Relaxed crystal structures

LaMoSbO6 (P-421m), relaxed in r2SCAN+D4:
{"group": "P-42_1m", "cell": {"a": 5.548, "c": 9.087}, "sites": [["La", "2a", 0, 0, 0], ["Mo", "2c", 0, 0.5, 0.3105], ["Sb", "2c", 0, 0.5, 0.7211], ["O", "4e", 0.173, 0.673, 0.426], ["O", "4e", 0.297, 0.797, 0.7961], ["O", "4e", 0.3168, 0.8168, 0.1299]]}

Lu2Mo3O12 (Fmm2), relaxed in r2SCAN+D4:
{"group": "Fmm2", "cell": {"a": 6.137, "b": 19.099, "c": 9.072}, "sites": [["Lu", "8c", 0, 0.0959, 0.967], ["Mo", "4a", 0, 0, 0.6025], ["Mo", "8c", 0, 0.1744, 0.3299], ["O", "8d", 0.2485, 0, -0.0044], ["O", "8c", 0, 0.0715, 0.72], ["O", "8c", 0, 0.1036, 0.2003], ["O", "16e", 0.2339, 0.1634, 0.445], ["O", "8c", 0, 0.2527, 0.2417]]}

Lu2Mo3O12 (P-4), relaxed in r2SCAN+D4:
{"group": "P-4", "cell": {"a": 5.134, "c": 8.226}, "sites": [["Lu", "2g", 0.5, 0, 0.3118], ["Mo", "1a", 0, 0, 0], ["Mo", "2g", 0, 0.5, 0.3047], ["O", "4h", 0.2248, 0.1718, 0.1263], ["O", "4h", 0.2486, 0.6897, 0.2109], ["O", "4h", 0.1788, 0.3067, 0.4455]]}

HfMoO4(TeO3) (P21/m), relaxed in r2SCAN+D4:
{"group": "P2_1/m", "cell": {"a": 9.11, "b": 5.708, "c": 7.002, "beta": 107.89}, "sites": [["Hf", "2e", 0.7933, 0.25, 0.0964], ["Te", "2e", 0.0474, 0.75, 0.315], ["Mo", "2e", 0.5717, 0.75, 0.7595], ["O", "4f", 0.9068, 0.5054, 0.2899], ["O", "2e", 0.9549, 0.25, 0.9518], ["O", "4f", 0.6675, 0.4977, 0.8904], ["O", "2e", 0.6256, 0.25, 0.2435], ["O", "2e", 0.5852, 0.75, 0.5225]]}

HfMoO4(TeO3) (P-1), relaxed in r2SCAN+D4:
{"group": "P-1", "cell": {"a": 5.744, "b": 7.287, "c": 8.82, "alpha": 111.99, "beta": 91.52, "gamma": 99.63}, "sites": [["Hf", "2i", 0.2192, 0.3814, 0.1884], ["Mo", "2i", 0.1964, 0.2809, 0.566], ["Te", "2i", 0.3377, 0.8303, 0.0903], ["O", "2i", 0.0464, 0.6025, 0.3462], ["O", "2i", 0.0841, 0.7922, 0.9401], ["O", "2i", 0.1871, 0.2277, 0.3495], ["O", "2i", 0.2119, 0.0726, 0.6091], ["O", "2i", 0.2854, 0.5575, 0.0597], ["O", "2i", 0.423, 0.1827, 0.0532], ["O", "2i", 0.4626, 0.4544, 0.6579]]}

HfMoO4(TeO3) (P21/m), relaxed in r2SCAN+D4:
{"group": "P2_1/m", "cell": {"a": 7.94, "b": 5.786, "c": 8.241, "beta": 117.33}, "sites": [["Hf", "2e", 0.1991, 0.25, 0.3565], ["Mo", "2e", 0.7562, 0.25, 0.9357], ["Te", "2e", 0.6445, 0.25, 0.3447], ["O", "2e", 0.4847, 0.25, 0.4558], ["O", "2e", 0.524, 0.25, 0.8925], ["O", "2e", 0.9011, 0.25, 0.1822], ["O", "4f", 0.2001, 0.5101, 0.5163], ["O", "4f", 0.2008, 0.0039, 0.1604]]}

HfMoO4(TeO3) (P3m1), relaxed in r2SCAN+D4:
{"group": "P3m1", "cell": {"a": 5.907, "c": 4.791}, "sites": [["Hf", "1a", 0, 0, 0], ["Mo", "1b", "1/3", "2/3", 0.3884], ["Te", "1c", "2/3", "1/3", 0.9917], ["O", "1b", "1/3", "2/3", 0.7417], ["O", "3d", 0.1667, 0.8333, 0.2693], ["O", "3d", 0.825, 0.175, 0.7978]]}

HfMoO4(TeO3) (P-1), relaxed in r2SCAN+D4:
{"group": "P-1", "cell": {"a": 5.685, "b": 7.999, "c": 8.062, "alpha": 62.76, "beta": 85.43, "gamma": 88.19}, "sites": [["Hf", "2i", 0.2294, 0.1966, 0.1426], ["Mo", "2i", 0.3172, 0.7915, 0.5527], ["Te", "2i", 0.2321, 0.6411, 0.1762], ["O", "2i", 0.0225, 0.2152, 0.946], ["O", "2i", 0.0856, 0.8441, 0.68], ["O", "2i", 0.2304, 0.4701, 0.0765], ["O", "2i", 0.2677, 0.8995, 0.3045], ["O", "2i", 0.2989, 0.5557, 0.6224], ["O", "2i", 0.3979, 0.1681, 0.3897], ["O", "2i", 0.4648, 0.7943, 0.002]]}
